Relaxed structures: GaAs0.75Sb0.25/Al0.25Ga0.75As on AlAs0.875Sb0.125(001)

Each layer is strained to the substrate's lattice, and an alloy is one quasirandom cell.

A superlattice of the two layers (Al7As42Ga41Sb6), relaxed in r2SCAN:
96
Lattice="8.1006 0 0 0 8.1006 0 0 0 34.1621" pbc="T T T"
Ga 8.094 0.026 0.74
Ga 0.07 4.025 0.652
Ga 3.977 4.051 0.695
Ga 4.059 0.002 0.777
As 2.008 0.019 2.141
As 2.003 4.028 2.13
As 6.098 0.027 2.196
Sb 6.095 4.038 2.193
Ga 1.953 6.074 3.492
Ga 2.02 2.022 3.58
Ga 6.184 6.173 3.65
Ga 6.081 1.945 3.729
As 0.055 2.009 5.065
As 3.996 2.006 5.064
As 0.074 6.092 5.057
Sb 4.012 6.086 5.059
Ga 0.11 0.001 6.483
Ga 0.092 4.048 6.463
Ga 3.956 3.955 6.54
Ga 3.937 0.086 6.561
As 2.006 0.014 8.012
Sb 6.089 0.014 8.011
As 2.007 4.034 8.005
Sb 6.09 4.034 8.013
Ga 2.01 2.011 9.428
Ga 2.024 6.088 9.411
Ga 6.089 2.024 9.624
Ga 6.071 6.075 9.599
As 0.058 2.009 10.909
As 3.994 2.012 10.913
As 0.052 6.09 10.91
As 3.992 6.091 10.912
Ga 0.03 0.016 12.338
Ga 0.108 4.035 12.261
Ga 3.935 4.053 12.287
Ga 4.022 0 12.359
As 6.093 0.025 13.737
Sb 6.086 4.039 13.739
As 2.01 0.015 13.783
As 2.005 4.032 13.781
Ga 1.938 6.075 15.141
Ga 2.021 2.019 15.227
Ga 6.181 6.174 15.194
Ga 6.074 1.944 15.277
Sb 4.047 6.091 16.649
As 0.009 2.005 16.658
As 4.038 2.002 16.668
As 0.02 6.098 16.662
Ga 8.096 4.044 18.049
Al 0.018 0.008 18.086
Ga 4.054 3.964 18.128
Ga 4.03 0.081 18.169
As 1.999 0.018 19.541
As 6.094 0.019 19.501
As 2.005 4.033 19.496
As 6.093 4.03 19.497
Al 2.006 2.034 20.924
Ga 6.097 2.025 20.924
Al 2.023 6.068 20.889
Ga 6.075 6.075 20.886
As 0.002 2.029 22.333
As 4.051 2.03 22.294
As 4.05 6.072 22.284
As 8.099 6.072 22.291
Ga 4.055 4.054 23.695
Ga 8.096 4.06 23.71
Ga 4.053 8.098 23.691
Ga 8.097 8.091 23.706
As 2.029 4.052 25.097
As 6.071 4.053 25.099
As 2.028 8.099 25.099
As 6.072 8.097 25.099
Al 2.023 2.028 26.493
Ga 6.074 2.029 26.493
Ga 2.026 6.073 26.494
Ga 6.074 6.072 26.494
As 4.05 2.029 27.888
As 8.098 2.027 27.891
As 4.052 6.072 27.889
As 8.097 6.074 27.893
Al 8.093 0 29.283
Ga 4.051 4.053 29.293
Ga 8.1 4.051 29.296
Ga 4.059 8.098 29.278
As 2.029 4.054 30.703
As 6.072 4.055 30.699
As 2.027 8.097 30.656
As 6.073 8.095 30.69
Al 2.038 2.001 32.058
Ga 6.064 2.022 32.088
Al 2.027 6.1 32.075
Ga 6.073 6.077 32.106
As 0.014 2.002 33.437
As 4.038 2.006 33.489
As 0.013 6.097 33.486
As 4.036 6.096 33.494
